Relaxed structures from a DFT study of SiF4 adsorbed on bare cubic TaN(100), distorted

They can include metastable forms and reference structures, such as a clean host or a free molecule. Learned potentials proposed many of the starting structures, and made any amorphous part.

A slab (F4N48SiTa48), relaxed in r2SCAN+rVV10 with the first 32 atoms held:
101
Lattice="12.4087 0 0 0 12.4087 0 0 0 22" pbc="T T F"
N 0 0 5
N 3.102 0 5
N 6.204 0 5
N 9.306 0 5
Ta 1.551 1.551 5
Ta 4.653 1.551 5
Ta 7.755 1.551 5
Ta 10.858 1.551 5
N 0 3.102 5
N 3.102 3.102 5
N 6.204 3.102 5
N 9.306 3.102 5
Ta 1.551 4.653 5
Ta 4.653 4.653 5
Ta 7.755 4.653 5
Ta 10.858 4.653 5
N 0 6.204 5
N 3.102 6.204 5
N 6.204 6.204 5
N 9.306 6.204 5
Ta 1.551 7.755 5
Ta 4.653 7.755 5
Ta 7.755 7.755 5
Ta 10.858 7.755 5
N 0 9.306 5
N 3.102 9.306 5
N 6.204 9.306 5
N 9.306 9.306 5
Ta 1.551 10.858 5
Ta 4.653 10.858 5
Ta 7.755 10.858 5
Ta 10.858 10.858 5
Ta 9.152 0.012 7.113
N 4.596 1.365 7.11
N 10.85 1.377 7.149
N 1.595 1.732 7.104
N 7.754 1.728 7.144
Ta 3.311 3.113 7.144
Ta 9.462 3.098 7.12
N 1.596 4.477 7.113
N 7.757 4.487 7.097
N 10.857 4.812 7.147
N 4.646 4.857 7.108
Ta 2.905 6.212 7.149
Ta 9.152 6.223 7.097
N 4.657 7.549 7.102
N 10.872 7.589 7.118
N 1.571 7.943 7.106
N 7.73 7.92 7.107
Ta 3.305 9.277 7.149
Ta 9.433 9.281 7.128
N 1.59 10.653 7.107
N 7.762 10.691 7.145
N 4.586 11.034 7.106
N 10.826 11.02 7.141
Ta 2.877 12.398 7.147
Ta 6.283 0.001 7.223
Ta 6.059 3.105 7.211
Ta 12.32 3.101 7.232
Ta 0.152 6.199 7.196
Ta 6.06 9.297 7.219
Ta 12.3 9.309 7.243
Ta 0.131 12.399 7.202
Ta 6.359 6.212 7.308
Ta 7.629 1.418 9.242
Ta 4.762 1.46 9.23
Ta 1.433 1.625 9.227
Ta 1.408 4.546 9.23
Ta 4.724 4.657 9.203
N 9.378 6.166 9.236
Ta 1.456 7.815 9.206
Ta 4.726 7.791 9.201
Ta 1.463 10.839 9.21
Ta 10.961 10.759 9.231
Ta 4.775 10.922 9.221
Ta 7.628 10.966 9.243
Ta 10.98 1.671 9.253
N 9.299 3.079 9.325
Ta 10.961 4.549 9.298
Ta 7.62 4.686 9.268
N 3.058 6.198 9.34
Ta 10.981 7.873 9.264
N 9.302 9.323 9.332
N 9.297 12.403 9.348
N 3.072 0.004 9.374
N 3.126 3.089 9.378
Ta 7.697 7.62 9.404
N 3.139 9.328 9.399
N 0.011 6.205 9.473
N 12.369 0.003 9.557
N 6.211 3.063 9.557
N 6.263 9.292 9.562
N 6.083 6.215 9.663
N 0.076 9.35 9.794
N 0.038 3.07 9.944
N 6.171 12.402 9.919
F 7.993 4.936 11.315
F 10.344 5.192 11.345
F 10.494 7.583 11.305
Si 9.067 6.437 11.398
F 9.001 6.509 12.991

A slab (F4N48SiTa48), relaxed in r2SCAN+rVV10 with the first 32 atoms held:
101
Lattice="12.4087 0 0 0 12.4087 0 0 0 22" pbc="T T F"
N 0 0 5
N 3.102 0 5
N 6.204 0 5
N 9.306 0 5
Ta 1.551 1.551 5
Ta 4.653 1.551 5
Ta 7.755 1.551 5
Ta 10.858 1.551 5
N 0 3.102 5
N 3.102 3.102 5
N 6.204 3.102 5
N 9.306 3.102 5
Ta 1.551 4.653 5
Ta 4.653 4.653 5
Ta 7.755 4.653 5
Ta 10.858 4.653 5
N 0 6.204 5
N 3.102 6.204 5
N 6.204 6.204 5
N 9.306 6.204 5
Ta 1.551 7.755 5
Ta 4.653 7.755 5
Ta 7.755 7.755 5
Ta 10.858 7.755 5
N 0 9.306 5
N 3.102 9.306 5
N 6.204 9.306 5
N 9.306 9.306 5
Ta 1.551 10.858 5
Ta 4.653 10.858 5
Ta 7.755 10.858 5
Ta 10.858 10.858 5
Ta 9.139 0.016 7.108
N 4.594 1.379 7.103
N 10.854 1.37 7.116
N 1.572 1.75 7.126
Ta 3.302 3.109 7.146
N 1.565 4.463 7.114
N 7.762 4.468 7.141
N 4.603 4.842 7.107
N 10.794 4.808 7.097
Ta 2.884 6.211 7.144
Ta 9.111 6.206 7.114
N 4.597 7.578 7.107
N 10.801 7.59 7.081
N 1.548 7.942 7.125
N 7.766 7.95 7.142
Ta 9.469 9.328 7.143
N 1.558 10.656 7.115
N 4.596 11.029 7.106
N 10.844 11.054 7.107
Ta 2.909 12.405 7.138
Ta 0.13 0.001 7.228
Ta 6.277 0.004 7.218
N 7.755 1.728 7.162
Ta 6.06 3.103 7.2
Ta 9.461 3.081 7.153
Ta 12.274 3.118 7.248
Ta 0.057 6.198 7.208
Ta 6.278 6.21 7.22
Ta 3.286 9.301 7.16
Ta 6.059 9.315 7.197
Ta 12.267 9.294 7.247
N 7.769 10.694 7.153
Ta 1.437 1.5 9.219
Ta 4.753 1.468 9.224
Ta 10.938 1.622 9.211
Ta 1.489 4.665 9.21
Ta 4.76 4.73 9.22
Ta 7.626 4.763 9.241
Ta 4.758 7.685 9.221
Ta 7.618 7.651 9.239
Ta 10.934 7.748 9.232
Ta 10.928 10.807 9.2
Ta 1.457 10.938 9.21
Ta 4.754 10.949 9.225
Ta 7.592 1.437 9.259
N 3.113 3.109 9.319
N 9.302 3.115 9.334
Ta 10.954 4.675 9.284
Ta 1.429 7.693 9.293
N 3.106 9.308 9.312
N 9.319 9.297 9.326
Ta 7.59 10.985 9.252
N 3.067 0.009 9.436
N 9.272 0.006 9.358
N 3.084 6.201 9.411
N 9.281 6.208 9.356
N 6.223 9.311 9.543
N 6.221 3.107 9.551
N 0.045 9.335 9.575
N 12.329 0.001 9.666
N 0.06 3.1 9.655
N 6.173 6.206 9.902
N 6.164 0.004 9.973
N 0.099 6.084 10.024
F 10.988 5.087 11.547
F 1.08 7.537 11.614
F 11.008 7.571 11.565
Si 12.165 6.399 11.68
F 0.07 6.021 13.178

A slab (F4N48SiTa48), relaxed in r2SCAN+rVV10 with the first 32 atoms held:
101
Lattice="12.4087 0 0 0 12.4087 0 0 0 22" pbc="T T F"
N 0 0 5
N 3.102 0 5
N 6.204 0 5
N 9.306 0 5
Ta 1.551 1.551 5
Ta 4.653 1.551 5
Ta 7.755 1.551 5
Ta 10.858 1.551 5
N 0 3.102 5
N 3.102 3.102 5
N 6.204 3.102 5
N 9.306 3.102 5
Ta 1.551 4.653 5
Ta 4.653 4.653 5
Ta 7.755 4.653 5
Ta 10.858 4.653 5
N 0 6.204 5
N 3.102 6.204 5
N 6.204 6.204 5
N 9.306 6.204 5
Ta 1.551 7.755 5
Ta 4.653 7.755 5
Ta 7.755 7.755 5
Ta 10.858 7.755 5
N 0 9.306 5
N 3.102 9.306 5
N 6.204 9.306 5
N 9.306 9.306 5
Ta 1.551 10.858 5
Ta 4.653 10.858 5
Ta 7.755 10.858 5
Ta 10.858 10.858 5
N 4.606 1.36 7.104
N 10.852 1.381 7.143
N 1.6 1.74 7.078
N 7.768 1.718 7.144
Ta 9.458 3.093 7.124
N 1.606 4.468 7.087
N 7.77 4.481 7.146
N 4.604 4.843 7.103
N 10.84 4.828 7.12
Ta 9.15 6.219 7.103
N 4.606 7.569 7.105
N 1.587 7.942 7.108
N 7.751 7.931 7.14
Ta 9.44 9.306 7.114
N 1.587 10.665 7.098
N 7.754 10.685 7.147
N 4.606 11.044 7.097
N 10.852 11.024 7.143
Ta 9.167 12.402 7.111
Ta 0.152 0.007 7.207
Ta 3.321 3.102 7.163
Ta 6.06 3.101 7.194
Ta 12.335 3.104 7.239
Ta 0.15 6.197 7.201
Ta 2.883 6.214 7.17
Ta 6.289 6.202 7.229
N 10.844 7.584 7.151
Ta 3.309 9.306 7.16
Ta 6.046 9.306 7.2
Ta 12.314 9.303 7.237
Ta 2.884 12.399 7.16
Ta 6.291 12.406 7.231
Ta 7.631 1.432 9.24
Ta 4.781 1.472 9.222
Ta 1.451 1.611 9.233
Ta 10.927 4.602 9.201
Ta 4.777 4.724 9.221
Ta 7.627 4.758 9.241
Ta 7.632 7.636 9.238
Ta 4.773 7.68 9.223
Ta 1.427 7.833 9.228
Ta 10.983 7.874 9.246
Ta 10.977 10.738 9.24
Ta 1.435 10.773 9.219
Ta 4.771 10.923 9.217
Ta 7.629 10.969 9.243
N 3.068 0.006 9.345
Ta 10.98 1.66 9.296
N 3.151 3.102 9.338
Ta 1.453 4.579 9.278
N 9.301 6.2 9.34
N 9.3 12.406 9.34
N 9.303 3.107 9.351
N 3.078 6.202 9.351
N 3.136 9.301 9.374
N 9.308 9.303 9.354
N 6.241 3.098 9.545
N 6.24 9.303 9.547
N 12.371 12.385 9.5
N 12.362 6.219 9.551
N 6.178 6.203 9.909
N 0.022 9.311 9.913
N 6.176 12.401 9.908
N 12.32 3.22 10.04
F 1.408 1.732 11.565
F 11.337 1.774 11.63
F 1.429 4.214 11.553
Si 0.256 2.905 11.7
F 12.361 3.28 13.2

A slab (F4N48SiTa48), relaxed in r2SCAN+rVV10 with the first 32 atoms held:
101
Lattice="12.4087 0 0 0 12.4087 0 0 0 22" pbc="T T F"
N 0 0 5
N 3.102 0 5
N 6.204 0 5
N 9.306 0 5
Ta 1.551 1.551 5
Ta 4.653 1.551 5
Ta 7.755 1.551 5
Ta 10.858 1.551 5
N 0 3.102 5
N 3.102 3.102 5
N 6.204 3.102 5
N 9.306 3.102 5
Ta 1.551 4.653 5
Ta 4.653 4.653 5
Ta 7.755 4.653 5
Ta 10.858 4.653 5
N 0 6.204 5
N 3.102 6.204 5
N 6.204 6.204 5
N 9.306 6.204 5
Ta 1.551 7.755 5
Ta 4.653 7.755 5
Ta 7.755 7.755 5
Ta 10.858 7.755 5
N 0 9.306 5
N 3.102 9.306 5
N 6.204 9.306 5
N 9.306 9.306 5
Ta 1.551 10.858 5
Ta 4.653 10.858 5
Ta 7.755 10.858 5
Ta 10.858 10.858 5
Ta 9.133 0 7.108
N 4.567 1.38 7.11
N 10.829 1.37 7.131
N 1.597 1.743 7.1
N 7.763 1.72 7.147
Ta 9.462 3.101 7.114
N 1.575 4.484 7.118
N 7.765 4.466 7.116
N 10.852 4.827 7.134
N 4.667 4.86 7.104
Ta 2.917 6.204 7.105
Ta 9.164 6.203 7.123
N 4.666 7.548 7.104
N 10.849 7.582 7.134
N 1.576 7.925 7.118
N 7.768 7.942 7.116
Ta 9.462 9.309 7.113
N 1.596 10.665 7.1
N 7.762 10.689 7.148
N 4.569 11.029 7.11
N 10.831 11.04 7.131
Ta 0.127 0.001 7.186
Ta 2.862 0 7.15
Ta 6.266 0 7.212
Ta 3.293 3.146 7.164
Ta 6.063 3.089 7.217
Ta 12.314 3.092 7.215
Ta 0.171 6.205 7.204
Ta 6.354 6.205 7.24
Ta 3.294 9.263 7.163
Ta 6.063 9.319 7.215
Ta 12.314 9.317 7.215
Ta 7.623 1.437 9.247
Ta 4.772 1.468 9.225
Ta 1.416 1.638 9.224
Ta 10.961 1.653 9.243
Ta 4.785 4.535 9.211
Ta 10.97 4.524 9.236
Ta 7.686 4.734 9.202
Ta 7.685 7.675 9.202
Ta 4.786 7.873 9.212
Ta 10.97 7.885 9.236
Ta 1.417 10.772 9.223
Ta 10.961 10.756 9.243
Ta 4.772 10.939 9.225
Ta 7.624 10.972 9.247
N 3.063 0 9.333
N 9.291 0 9.346
Ta 1.352 4.499 9.26
Ta 1.351 7.911 9.259
N 3.118 3.067 9.383
N 9.307 3.088 9.358
N 3.078 6.205 9.419
N 9.314 6.205 9.36
N 3.118 9.342 9.382
N 9.307 9.321 9.357
N 12.364 0.001 9.537
N 12.357 6.205 9.476
N 6.281 3.069 9.596
N 6.146 6.204 9.574
N 6.282 9.34 9.597
N 6.177 0 9.947
N 12.359 3.047 9.983
N 12.359 9.364 9.983
Si 3.082 6.205 11.125
F 1.92 5.043 11.482
F 4.233 5.043 11.492
F 1.922 7.366 11.486
F 4.235 7.371 11.485

A slab (F4N48SiTa48), relaxed in rev-vdW-DF2 with the first 32 atoms held:
101
Lattice="12.4534 0 0 0 12.4534 0 0 0 22.0792" pbc="T T F"
N 0 0 5.018
N 3.113 0 5.018
N 6.226 0 5.018
N 9.339 0 5.018
Ta 1.557 1.557 5.018
Ta 4.67 1.557 5.018
Ta 7.783 1.557 5.018
Ta 10.897 1.557 5.018
N 0 3.113 5.018
N 3.113 3.113 5.018
N 6.226 3.113 5.018
N 9.339 3.113 5.018
Ta 1.557 4.67 5.018
Ta 4.67 4.67 5.018
Ta 7.783 4.67 5.018
Ta 10.897 4.67 5.018
N 0 6.226 5.018
N 3.113 6.226 5.018
N 6.226 6.226 5.018
N 9.339 6.226 5.018
Ta 1.557 7.783 5.018
Ta 4.67 7.783 5.018
Ta 7.783 7.783 5.018
Ta 10.897 7.783 5.018
N 0 9.339 5.018
N 3.113 9.339 5.018
N 6.226 9.339 5.018
N 9.339 9.339 5.018
Ta 1.557 10.897 5.018
Ta 4.67 10.897 5.018
Ta 7.783 10.897 5.018
Ta 10.897 10.897 5.018
N 7.778 4.506 7.12
N 4.661 4.853 7.148
Ta 9.17 6.245 7.13
N 10.902 7.621 7.132
N 1.564 7.96 7.146
N 7.757 7.953 7.125
Ta 2.928 0.003 7.165
Ta 9.186 0.006 7.157
N 4.645 1.381 7.157
N 10.883 1.39 7.171
N 1.564 1.735 7.156
N 7.785 1.731 7.162
Ta 3.281 3.114 7.173
Ta 9.492 3.123 7.171
N 1.567 4.492 7.153
N 10.892 4.839 7.155
Ta 0.126 6.223 7.24
Ta 2.939 6.223 7.171
N 4.663 7.597 7.152
Ta 3.282 9.328 7.174
Ta 9.469 9.321 7.174
N 1.578 10.715 7.155
N 7.785 10.73 7.166
N 4.631 11.074 7.158
N 10.869 11.059 7.169
Ta 0.117 12.448 7.244
Ta 6.326 0 7.258
Ta 6.098 3.12 7.257
Ta 12.335 3.118 7.272
Ta 6.369 6.234 7.3
Ta 6.097 9.331 7.261
Ta 12.332 9.343 7.27
Ta 4.731 1.541 9.272
Ta 7.687 1.468 9.269
Ta 1.469 1.567 9.265
Ta 10.978 1.625 9.278
Ta 1.467 4.636 9.262
Ta 10.959 4.609 9.318
Ta 4.721 4.651 9.255
Ta 7.661 4.672 9.309
N 9.398 6.191 9.261
Ta 1.497 7.805 9.252
Ta 4.741 7.825 9.259
Ta 10.998 7.88 9.3
Ta 10.98 10.84 9.271
Ta 1.485 10.92 9.262
Ta 4.755 10.888 9.267
Ta 7.69 10.963 9.269
N 3.086 0.002 9.439
N 9.337 -0.001 9.412
N 3.128 3.102 9.45
N 9.321 3.086 9.393
N 3.076 6.224 9.414
Ta 7.746 7.673 9.418
N 9.33 9.363 9.392
N 0.007 6.234 9.535
N 3.138 9.353 9.456
N 12.419 0.005 9.638
N 6.223 3.076 9.631
N 6.128 6.228 9.635
N 6.279 9.327 9.629
N 0.071 9.377 9.712
N 6.174 12.448 9.744
N 0.037 3.097 9.755
F 7.97 4.954 11.377
F 10.354 5.223 11.405
F 10.55 7.643 11.365
Si 9.065 6.491 11.498
F 9.022 6.545 13.105

A slab (F4N48SiTa48), relaxed in vdW-DF2 with the first 32 atoms held:
101
Lattice="12.7711 0 0 0 12.7711 0 0 0 22.6424" pbc="T T F"
N 0 0 5.146
N 3.193 0 5.146
N 6.385 0 5.146
N 9.578 0 5.146
Ta 1.596 1.596 5.146
Ta 4.789 1.596 5.146
Ta 7.981 1.596 5.146
Ta 11.175 1.596 5.146
N 0 3.193 5.146
N 3.193 3.193 5.146
N 6.385 3.193 5.146
N 9.578 3.193 5.146
Ta 1.596 4.789 5.146
Ta 4.789 4.789 5.146
Ta 7.981 4.789 5.146
Ta 11.175 4.789 5.146
N 0 6.385 5.146
N 3.193 6.385 5.146
N 6.385 6.385 5.146
N 9.578 6.385 5.146
Ta 1.596 7.981 5.146
Ta 4.789 7.981 5.146
Ta 7.981 7.981 5.146
Ta 11.175 7.981 5.146
N 0 9.578 5.146
N 3.193 9.578 5.146
N 6.385 9.578 5.146
N 9.578 9.578 5.146
Ta 1.596 11.175 5.146
Ta 4.789 11.175 5.146
Ta 7.981 11.175 5.146
Ta 11.175 11.175 5.146
N 7.81 8.058 7.223
Ta 9.526 0.114 7.327
N 4.752 1.429 7.329
N 1.668 1.757 7.333
Ta 9.658 3.083 7.325
N 1.681 4.583 7.327
N 8.034 4.742 7.332
N 11.154 4.886 7.331
N 4.771 4.996 7.343
N 4.794 7.788 7.338
N 1.661 8.144 7.344
N 1.686 10.971 7.316
N 4.738 11.38 7.32
N 11.263 1.438 7.411
N 7.914 1.752 7.385
Ta 3.456 3.215 7.368
Ta 6.216 3.232 7.405
Ta 0.208 6.355 7.398
Ta 2.983 6.373 7.373
Ta 9.525 6.562 7.386
N 11.328 7.866 7.367
Ta 9.602 9.386 7.365
Ta 3.449 9.578 7.363
Ta 6.202 9.596 7.411
N 8.033 11.061 7.357
N 11.128 11.23 7.357
Ta 0.192 12.731 7.412
Ta 2.965 12.756 7.375
Ta 6.449 0.006 7.507
Ta 12.745 3.17 7.503
Ta 12.755 9.571 7.524
Ta 6.48 6.356 7.626
Ta 4.939 1.474 9.542
Ta 1.475 4.646 9.545
Ta 11.355 4.642 9.526
Ta 4.931 7.94 9.537
Ta 11.319 11.007 9.541
Ta 7.847 11.338 9.547
N 3.195 0.002 9.596
N 9.549 0.003 9.598
Ta 7.844 1.443 9.57
Ta 1.47 1.695 9.55
Ta 11.347 1.743 9.586
N 3.226 3.179 9.591
N 9.638 3.189 9.584
Ta 4.974 4.871 9.566
N 9.709 6.313 9.56
N 3.216 6.389 9.564
Ta 1.465 8.105 9.562
Ta 11.347 8.082 9.62
N 3.226 9.579 9.598
N 9.606 9.608 9.591
Ta 1.468 11.073 9.55
Ta 4.958 11.3 9.55
Ta 8.009 7.898 9.657
N 6.428 3.188 9.752
Ta 7.955 4.898 9.753
N 0.03 6.37 9.772
N 6.438 9.598 9.772
N 12.733 12.752 9.788
N 6.342 6.448 10.099
N 6.375 0.007 10.305
N 0.048 3.183 10.301
N 0.074 9.617 10.296
F 8.135 4.771 11.682
F 10.716 8.005 11.827
Si 8.981 8.097 12.15
F 8.928 9.596 12.803
F 8.9 7.117 13.431
